Relaxed crystal structures

MoIn31Sn16Te16 (P2), relaxed in r2SCAN+rVV10:
{"group": "P2", "cell": {"a": 13.128, "b": 13.035, "c": 13.319, "beta": 90.62}, "sites": [["Mo", "1a", 0, 0.165, 0], ["In", "1a", 0, 0.6143, 0], ["In", "1c", 0.5, 0.1157, 0], ["In", "1c", 0.5, 0.6194, 0], ["In", "2e", 0.2492, 0.3832, -0.002], ["In", "2e", 0.2415, 0.8913, -0.0015], ["In", "1b", 0, 0.1343, 0.5], ["In", "1b", 0, 0.645, 0.5], ["In", "1d", 0.5, 0.136, 0.5], ["In", "1d", 0.5, 0.6349, 0.5], ["In", "2e", 0.2498, 0.3652, 0.4976], ["In", "2e", 0.2526, 0.8654, 0.4957], ["In", "2e", 0.2307, 0.1232, 0.2399], ["In", "2e", 0.7322, 0.1166, 0.2584], ["In", "2e", 0.2371, 0.6221, 0.2481], ["In", "2e", 0.7397, 0.6263, 0.2526], ["In", "2e", 0.0064, 0.3743, 0.2538], ["In", "2e", 0.5099, 0.375, 0.2485], ["In", "2e", 0.0113, 0.8823, 0.2423], ["In", "2e", 0.5055, 0.8733, 0.2482], ["Sn", "2e", 0.1023, 0.015, 0.1035], ["Sn", "2e", 0.6231, -0.0038, 0.124], ["Sn", "2e", 0.122, 0.4942, 0.1243], ["Sn", "2e", 0.6254, 0.5015, 0.1251], ["Sn", "2e", 0.125, 0.2469, 0.3743], ["Sn", "2e", 0.6241, 0.2512, 0.3767], ["Sn", "2e", 0.125, 0.754, 0.3688], ["Sn", "2e", 0.6232, 0.7514, 0.3757], ["Te", "2e", 0.3741, 0.2491, 0.1244], ["Te", "2e", 0.8663, 0.2428, 0.1351], ["Te", "2e", 0.3678, 0.7516, 0.1229], ["Te", "2e", 0.8755, 0.7478, 0.126], ["Te", "2e", 0.372, 0.0031, 0.3692], ["Te", "2e", 0.875, -0.004, 0.3771], ["Te", "2e", 0.3752, 0.4998, 0.3734], ["Te", "2e", 0.875, 0.5025, 0.3792]]}

MoIn32Sn15Te16 (P-4), relaxed in r2SCAN+rVV10:
{"group": "P-4", "cell": {"a": 13.133, "c": 13.297}, "sites": [["Mo", "1a", 0, 0, 0], ["Sn", "1c", 0.5, 0.5, 0], ["Sn", "2g", 0, 0.5, 0.0004], ["Sn", "4h", 0.2496, 0.2498, 0.4993], ["Sn", "4h", 0.2429, -0.0008, 0.755], ["Sn", "4h", 0.2516, 0.5003, 0.7496], ["Te", "1b", 0, 0, 0.5], ["Te", "1d", 0.5, 0.5, 0.5], ["Te", "2g", 0, 0.5, 0.4941], ["Te", "4h", 0.2503, 0.2512, 0.0006], ["Te", "4h", 0.255, -0.0011, 0.2535], ["Te", "4h", 0.248, 0.5011, 0.2499], ["In", "4h", 0.1215, 0.1168, 0.1226], ["In", "4h", 0.6133, 0.1261, 0.1249], ["In", "4h", 0.1139, 0.6271, 0.1244], ["In", "4h", 0.6159, 0.6233, 0.126], ["In", "4h", 0.365, 0.3743, 0.6245], ["In", "4h", 0.8647, 0.3785, 0.6219], ["In", "4h", 0.3609, 0.8757, 0.6293], ["In", "4h", 0.8649, 0.8749, 0.6249]]}

NbIn31Sn15SbTe16 (P1), relaxed in r2SCAN+rVV10:
{"group": "P1", "cell": {"a": 13.147, "b": 13.055, "c": 13.327, "alpha": 89.93, "beta": 90.37, "gamma": 89.95}, "sites": [["Nb", "1a", -0.0071, 0.1612, -0.0074], ["Sb", "1a", 0.8885, 0.0101, 0.8877], ["In", "1a", 0.0005, 0.6142, -0.0001], ["In", "1a", 0.499, 0.1158, -0.0006], ["In", "1a", 0.4994, 0.6186, 0], ["In", "1a", 0.2505, 0.3842, 0.9999], ["In", "1a", 0.7502, 0.3836, 0.0025], ["In", "1a", 0.2416, 0.8912, 1.0045], ["In", "1a", 0.7522, 0.8877, 0.0017], ["In", "1a", 0.0014, 0.1341, 0.4991], ["In", "1a", 0, 0.6429, 0.499], ["In", "1a", 0.4986, 0.1354, 0.4989], ["In", "1a", 0.5, 0.6351, 0.4995], ["In", "1a", 0.2499, 0.3641, 0.4982], ["In", "1a", 0.7498, 0.3643, 0.5027], ["In", "1a", 0.2512, 0.8646, 0.4975], ["In", "1a", 0.7474, 0.8657, 0.5016], ["In", "1a", 0.2325, 0.1192, 0.2402], ["In", "1a", 0.7643, 0.1243, 0.7517], ["In", "1a", 0.736, 0.1191, 0.259], ["In", "1a", 0.2681, 0.1175, 0.7447], ["In", "1a", 0.2389, 0.6222, 0.2499], ["In", "1a", 0.7623, 0.6195, 0.7518], ["In", "1a", 0.7411, 0.626, 0.2504], ["In", "1a", 0.2598, 0.6261, 0.7484], ["In", "1a", 0.008, 0.3746, 0.2547], ["In", "1a", 0.9961, 0.3758, 0.7472], ["In", "1a", 0.5111, 0.3747, 0.2488], ["In", "1a", 0.4899, 0.3739, 0.7513], ["In", "1a", 0.0155, 0.8827, 0.2421], ["In", "1a", 0.9883, 0.8752, 0.7527], ["In", "1a", 0.5079, 0.8734, 0.2475], ["In", "1a", 0.4919, 0.8731, 0.7526], ["Sn", "1a", 0.1021, 0.0174, 0.1036], ["Sn", "1a", 0.6243, 1.0009, 0.1252], ["Sn", "1a", 0.3753, 0.995, 0.8784], ["Sn", "1a", 0.1231, 0.4961, 0.1256], ["Sn", "1a", 0.8784, 0.494, 0.8763], ["Sn", "1a", 0.625, 0.502, 0.1245], ["Sn", "1a", 0.375, 0.5011, 0.8752], ["Sn", "1a", 0.1274, 0.2461, 0.3733], ["Sn", "1a", 0.8786, 0.2491, 0.6253], ["Sn", "1a", 0.6242, 0.2506, 0.3772], ["Sn", "1a", 0.3758, 0.2501, 0.6237], ["Sn", "1a", 0.125, 0.7533, 0.3699], ["Sn", "1a", 0.8716, 0.7505, 0.6278], ["Sn", "1a", 0.6243, 0.7504, 0.3744], ["Sn", "1a", 0.3763, 0.7509, 0.6246], ["Te", "1a", 0.375, 0.2491, 0.1254], ["Te", "1a", 0.6271, 0.2482, 0.8754], ["Te", "1a", 0.8663, 0.2478, 0.1362], ["Te", "1a", 0.1355, 0.2479, 0.8641], ["Te", "1a", 0.3702, 0.7508, 0.1242], ["Te", "1a", 0.6306, 0.7499, 0.8752], ["Te", "1a", 0.877, 0.7503, 0.1243], ["Te", "1a", 0.1247, 0.7498, 0.8752], ["Te", "1a", 0.3733, 0.001, 0.3706], ["Te", "1a", 0.6255, 0.0009, 0.6286], ["Te", "1a", 0.8766, 0.9962, 0.377], ["Te", "1a", 0.1242, 0.9973, 0.626], ["Te", "1a", 0.3761, 0.499, 0.3744], ["Te", "1a", 0.6243, 0.4993, 0.6263], ["Te", "1a", 0.8748, 0.5018, 0.3788], ["Te", "1a", 0.1255, 0.5029, 0.6205]]}

MoIn31Sn15SbTe16 (P1), relaxed in r2SCAN+rVV10:
{"group": "P1", "cell": {"a": 13.106, "b": 13.111, "c": 13.3, "alpha": 89.69, "beta": 90.37, "gamma": 89.68}, "sites": [["Mo", "1a", -0.0129, 0.149, -0.0093], ["Sb", "1a", 0.8873, -0.0007, 0.8855], ["In", "1a", 0.0004, 0.6146, 0.0001], ["In", "1a", 0.499, 0.1158, -0.0007], ["In", "1a", 0.4989, 0.6178, -0.0004], ["In", "1a", 0.251, 0.3865, 0.9994], ["In", "1a", 0.7524, 0.3828, 0.0041], ["In", "1a", 0.2409, 0.8918, 0.0002], ["In", "1a", 0.7484, 0.8844, 1.0008], ["In", "1a", 0.0016, 0.1346, 0.4991], ["In", "1a", 0.0001, 0.6399, 0.4978], ["In", "1a", 0.4975, 0.1343, 0.4991], ["In", "1a", 0.4995, 0.6355, 0.4991], ["In", "1a", 0.251, 0.3642, 0.4981], ["In", "1a", 0.7494, 0.3627, 0.5036], ["In", "1a", 0.2501, 0.8668, 0.4972], ["In", "1a", 0.7464, 0.8659, 0.5], ["In", "1a", 0.2289, 0.1228, 0.2379], ["In", "1a", 0.7662, 0.1223, 0.7529], ["In", "1a", 0.7391, 0.1235, 0.255], ["In", "1a", 0.2622, 0.1232, 0.7486], ["In", "1a", 0.239, 0.6256, 0.2488], ["In", "1a", 0.7612, 0.6197, 0.7508], ["In", "1a", 0.7389, 0.625, 0.2508], ["In", "1a", 0.2606, 0.6247, 0.7469], ["In", "1a", 0.0081, 0.3776, 0.2542], ["In", "1a", 0.9956, 0.3746, 0.7511], ["In", "1a", 0.5098, 0.3742, 0.2501], ["In", "1a", 0.4915, 0.3727, 0.7513], ["In", "1a", 0.0109, 0.8811, 0.243], ["In", "1a", 0.9882, 0.8702, 0.7483], ["In", "1a", 0.5069, 0.876, 0.2469], ["In", "1a", 0.4899, 0.8739, 0.7514], ["Sn", "1a", 0.1002, 0.0138, 0.1042], ["Sn", "1a", 0.6258, 1.0023, 0.1255], ["Sn", "1a", 0.3748, 0.9979, 0.8766], ["Sn", "1a", 0.1247, 0.4981, 0.126], ["Sn", "1a", 0.8774, 0.4956, 0.8771], ["Sn", "1a", 0.6242, 0.5001, 0.1252], ["Sn", "1a", 0.3766, 0.5004, 0.8743], ["Sn", "1a", 0.1266, 0.2483, 0.3734], ["Sn", "1a", 0.8798, 0.2486, 0.6274], ["Sn", "1a", 0.6243, 0.2492, 0.3775], ["Sn", "1a", 0.3756, 0.2495, 0.6253], ["Sn", "1a", 0.1246, 0.7541, 0.3707], ["Sn", "1a", 0.8708, 0.7478, 0.6244], ["Sn", "1a", 0.6228, 0.7512, 0.3734], ["Sn", "1a", 0.3753, 0.7515, 0.6236], ["Te", "1a", 0.3745, 0.2496, 0.125], ["Te", "1a", 0.6295, 0.2473, 0.8766], ["Te", "1a", 0.8748, 0.248, 0.1348], ["Te", "1a", 0.1315, 0.2478, 0.8752], ["Te", "1a", 0.3703, 0.7532, 0.1225], ["Te", "1a", 0.6279, 0.7487, 0.874], ["Te", "1a", 0.8748, 0.7488, 0.1245], ["Te", "1a", 0.1252, 0.7485, 0.8741], ["Te", "1a", 0.3707, 0.0027, 0.369], ["Te", "1a", 0.6261, 0.0003, 0.629], ["Te", "1a", 0.8756, 0.998, 0.3774], ["Te", "1a", 0.124, 0.9983, 0.6272], ["Te", "1a", 0.3753, 0.5004, 0.3743], ["Te", "1a", 0.6241, 0.4989, 0.6255], ["Te", "1a", 0.8733, 0.5012, 0.3797], ["Te", "1a", 0.1252, 0.5007, 0.6216]]}

NbIn32Sn16Te15 (P-4), relaxed in r2SCAN+rVV10:
{"group": "P-4", "cell": {"a": 13.118, "c": 13.341}, "sites": [["Nb", "1b", 0, 0, 0.5], ["Sn", "1a", 0, 0, 0], ["Sn", "1c", 0.5, 0.5, 0], ["Sn", "2g", 0, 0.5, 0.0037], ["Sn", "4h", 0.2479, 0.2469, 0.502], ["Sn", "4h", 0.2483, -0.0003, 0.7491], ["Sn", "4h", 0.2501, 0.501, 0.7491], ["Te", "1d", 0.5, 0.5, 0.5], ["Te", "2g", 0, 0.5, 0.5004], ["Te", "4h", 0.2508, 0.2506, -0.0003], ["Te", "4h", 0.2537, -0.0007, 0.2458], ["Te", "4h", 0.2492, 0.4997, 0.2514], ["In", "4h", 0.1158, 0.125, 0.1244], ["In", "4h", 0.6117, 0.1266, 0.1226], ["In", "4h", 0.116, 0.6262, 0.127], ["In", "4h", 0.615, 0.6242, 0.1258], ["In", "4h", 0.3644, 0.3743, 0.6249], ["In", "4h", 0.8655, 0.3736, 0.6248], ["In", "4h", 0.3637, 0.8753, 0.6236], ["In", "4h", 0.8715, 0.8752, 0.6277]]}

NbIn32Sn16Te15 (P2), relaxed in r2SCAN+rVV10:
{"group": "P2", "cell": {"a": 13.06, "b": 13.153, "c": 13.022, "beta": 91.06}, "sites": [["Nb", "1a", 0, -0.0245, 0], ["In", "2e", 0.0637, 0.1877, 0.0992], ["In", "2e", 0.1095, 0.5044, 0.3588], ["In", "2e", 0.1171, 0.7629, 0.105], ["In", "2e", 0.1194, 0.4957, 0.8757], ["In", "2e", 0.1219, 0.2712, 0.6283], ["In", "2e", 0.1364, 0.0603, 0.8585], ["In", "2e", 0.1247, 0.7563, 0.6148], ["In", "2e", 0.1325, 0.0103, 0.3683], ["In", "2e", 0.3585, 0.0194, 0.1271], ["In", "2e", 0.3614, 0.7777, 0.8864], ["In", "2e", 0.3685, 0.2691, 0.3555], ["In", "2e", 0.3694, 0.0147, 0.6209], ["In", "2e", 0.3783, 0.2786, 0.877], ["In", "2e", 0.3736, 0.7655, 0.3834], ["In", "2e", 0.3851, 0.5153, 0.6247], ["In", "2e", 0.3819, 0.5251, 0.1179], ["Sn", "1a", 0, 0.6202, 0], ["Sn", "1b", 0, 0.6235, 0.5], ["Sn", "1c", 0.5, 0.6575, 0], ["Sn", "1d", 0.5, 0.6403, 0.5], ["Sn", "2e", 0.0104, 0.3602, 0.2314], ["Sn", "2e", 0.2294, 0.9078, 0.9946], ["Sn", "2e", 0.2314, 0.1471, 0.24], ["Sn", "2e", 0.2468, 0.8873, 0.5006], ["Sn", "2e", 0.2702, 0.1598, 0.7354], ["Sn", "2e", 0.496, 0.3962, 0.2442], ["Te", "1b", 0, 0.1319, 0.5], ["Te", "1c", 0.5, 0.1359, 0], ["Te", "1d", 0.5, 0.1462, 0.5], ["Te", "2e", 0.0089, 0.8878, 0.7591], ["Te", "2e", 0.2457, 0.6434, 0.2466], ["Te", "2e", 0.249, 0.393, 0.4945], ["Te", "2e", 0.2486, 0.633, 0.754], ["Te", "2e", 0.2467, 0.3806, 0.016], ["Te", "2e", 0.4978, 0.8919, 0.2476]]}

MoIn31Sn16SbTe15 (P1), relaxed in r2SCAN+rVV10:
{"group": "P1", "cell": {"a": 13.098, "b": 13.107, "c": 13.27, "alpha": 89.92, "beta": 90.06, "gamma": 90.07}, "sites": [["Mo", "1a", -0.0033, 0.1404, 0.0039], ["Sb", "1a", 0.1205, 0.2399, 0.8774], ["In", "1a", 0, 0.6131, -0.0001], ["In", "1a", 0.4996, 0.1159, 0.0001], ["In", "1a", 0.4985, 0.6152, 0.0003], ["In", "1a", 0.2428, 0.375, 0.996], ["In", "1a", 0.7511, 0.3866, -0.0022], ["In", "1a", 0.25, 0.8876, 0.9959], ["In", "1a", 0.754, 0.887, 0.0013], ["In", "1a", -0.0007, 0.1358, 0.5015], ["In", "1a", 0.0007, 0.6392, 0.5013], ["In", "1a", 0.4996, 0.1343, 0.5014], ["In", "1a", 0.4999, 0.6351, 0.5004], ["In", "1a", 0.2517, 0.3633, 0.4997], ["In", "1a", 0.7489, 0.3646, 0.5019], ["In", "1a", 0.2513, 0.8659, 0.4985], ["In", "1a", 0.75, 0.8666, 0.5011], ["In", "1a", 0.2334, 0.1238, 0.2421], ["In", "1a", 0.7679, 0.1244, 0.7568], ["In", "1a", 0.7379, 0.1213, 0.253], ["In", "1a", 0.2557, 0.1247, 0.7525], ["In", "1a", 0.2397, 0.6245, 0.2495], ["In", "1a", 0.7602, 0.6244, 0.7507], ["In", "1a", 0.7397, 0.6249, 0.252], ["In", "1a", 0.2607, 0.6224, 0.7485], ["In", "1a", 0.0133, 0.379, 0.2535], ["In", "1a", 0.9961, 0.3694, 0.7533], ["In", "1a", 0.5094, 0.3744, 0.2493], ["In", "1a", 0.4891, 0.3749, 0.7521], ["In", "1a", 0.011, 0.8772, 0.2446], ["In", "1a", 0.9917, 0.8771, 0.7539], ["In", "1a", 0.5091, 0.875, 0.2499], ["In", "1a", 0.4926, 0.8733, 0.7499], ["Sn", "1a", 0.112, 0.0068, 0.1082], ["Sn", "1a", 0.8911, 0.0074, 0.8892], ["Sn", "1a", 0.6244, 0.9996, 0.1242], ["Sn", "1a", 0.3778, 1.0011, 0.8718], ["Sn", "1a", 0.128, 0.4989, 0.1227], ["Sn", "1a", 0.8779, 0.4984, 0.8717], ["Sn", "1a", 0.6257, 0.5001, 0.1253], ["Sn", "1a", 0.3715, 0.4974, 0.878], ["Sn", "1a", 0.1258, 0.2479, 0.375], ["Sn", "1a", 0.8753, 0.2515, 0.6265], ["Sn", "1a", 0.6242, 0.2504, 0.3757], ["Sn", "1a", 0.3745, 0.2482, 0.6277], ["Sn", "1a", 0.1257, 0.7525, 0.3725], ["Sn", "1a", 0.8745, 0.753, 0.628], ["Sn", "1a", 0.6248, 0.7511, 0.3759], ["Sn", "1a", 0.3749, 0.7502, 0.625], ["Te", "1a", 0.3746, 0.2501, 0.1247], ["Te", "1a", 0.6264, 0.2498, 0.8756], ["Te", "1a", 0.8753, 0.2486, 0.1273], ["Te", "1a", 0.373, 0.752, 0.1244], ["Te", "1a", 0.6275, 0.7506, 0.8768], ["Te", "1a", 0.8752, 0.748, 0.1253], ["Te", "1a", 0.126, 0.7482, 0.8746], ["Te", "1a", 0.3726, 0.0022, 0.3712], ["Te", "1a", 0.6287, 0.0018, 0.6289], ["Te", "1a", 0.8767, 0.9993, 0.3745], ["Te", "1a", 0.1252, 0.9989, 0.6244], ["Te", "1a", 0.3757, 0.5001, 0.3747], ["Te", "1a", 0.624, 0.5002, 0.6261], ["Te", "1a", 0.875, 0.5013, 0.3782], ["Te", "1a", 0.1247, 0.499, 0.623]]}
